Relaxed point defects in Zn4OS3 (P-43m)

Each is one defect in a periodic cell, named by the atoms that it adds and removes. Nearby atoms may have rearranged, and its site needn't be the most stable one. Unless it was free, the lattice is the bulk crystal's, which may come from another functional.

One interstitial H atom (HO4S12Zn16), relaxed in r2SCAN with the lattice free:
33
Lattice="5.2322 5.2322 -5.1891 -5.2322 5.1891 -5.2322 -5.189 5.2323 5.2323" pbc="T T T"
Zn 1.159 9.257 -6.38
Zn -1.188 11.605 -6.38
S -2.544 7.902 -5.267
O -0.024 5.246 -5.203
O -5.2 10.422 -5.203
H -4.911 5.535 -4.914
Zn -1.123 9.323 -4.055
Zn 1.182 6.409 -4.04
Zn -4.037 11.628 -4.04
Zn -3.471 6.974 -3.475
S 2.61 5.253 -2.595
S -0.029 7.809 -2.641
S -2.637 10.417 -2.641
S -5.192 13.056 -2.595
S -2.544 5.182 -2.547
S -5.263 7.902 -2.547
Zn 1.266 9.14 -1.309
Zn -1.306 11.712 -1.309
Zn 1.159 4.069 -1.192
Zn -6.377 11.605 -1.192
Zn -1.123 6.395 -1.126
Zn -4.051 9.323 -1.126
O -0.197 10.249 -0.201
S -2.622 2.622 -0.007
O -5.2 5.246 -0.028
S -7.824 7.824 -0.007
S -2.637 7.809 -0.032
Zn -1.188 4.069 1.155
Zn -4.037 6.409 1.179
Zn -6.377 9.257 1.155
Zn -1.306 9.14 1.262
S -2.591 5.253 2.607
S -5.192 7.855 2.607

One Zn vacancy (O8S24Zn31), relaxed in r2SCAN:
63
Lattice="10.3551 0 0 0 10.3551 0 0 0 10.3551" pbc="T T T"
O 5.225 0.051 0.008
O 0.051 5.224 0.008
O 5.199 5.199 0.044
S 7.731 7.73 0.02
S 2.574 2.573 0.141
S 7.813 2.572 0.053
S 2.572 7.812 0.053
Zn 9.101 4.182 0.96
Zn 4.183 9.101 0.96
Zn 3.988 3.988 1.157
Zn 6.358 6.358 1.229
Zn 9.176 9.175 1.163
Zn 6.375 1.198 1.26
Zn 1.198 6.375 1.26
S 5.138 2.572 2.641
S 2.572 5.137 2.641
S 7.824 5.129 2.614
S 5.13 7.823 2.614
S 10.348 7.785 2.63
S 7.785 10.347 2.63
S 2.016 0.507 2.719
S 0.508 2.015 2.719
Zn 6.346 3.972 4.024
Zn 3.972 6.346 4.024
Zn 9.215 6.346 4.029
Zn 6.346 9.215 4.029
Zn 9.232 1.089 4.087
Zn 3.882 1.239 4.075
Zn 1.239 3.882 4.075
Zn 1.089 9.232 4.087
O 5.119 0.027 5.161
S 7.823 2.586 5.152
O 0.027 5.118 5.161
O 5.197 5.196 5.183
S 7.747 7.747 5.173
S 2.587 7.822 5.152
O 10.31 10.31 5.349
S 2.63 2.63 5.388
Zn 6.332 1.205 6.317
Zn 1.205 6.332 6.317
Zn 9.197 3.985 6.388
Zn 6.367 6.366 6.389
Zn 3.986 9.196 6.388
Zn 1.157 1.156 6.472
Zn 4.07 4.069 6.454
Zn 9.118 9.118 6.452
S 7.715 0.039 7.737
S 0.04 7.715 7.737
S 5.228 2.605 7.804
S 10.349 2.61 7.831
S 2.605 5.228 7.804
S 7.775 5.17 7.787
S 5.171 7.775 7.787
S 2.61 10.349 7.831
Zn 9.2 1.127 9.196
Zn 3.932 1.294 9.224
Zn 1.295 3.932 9.224
Zn 6.378 4.007 9.231
Zn 4.008 6.377 9.231
Zn 9.191 6.403 9.155
Zn 1.127 9.199 9.196
Zn 6.403 9.19 9.155
O 10.128 10.128 10.162
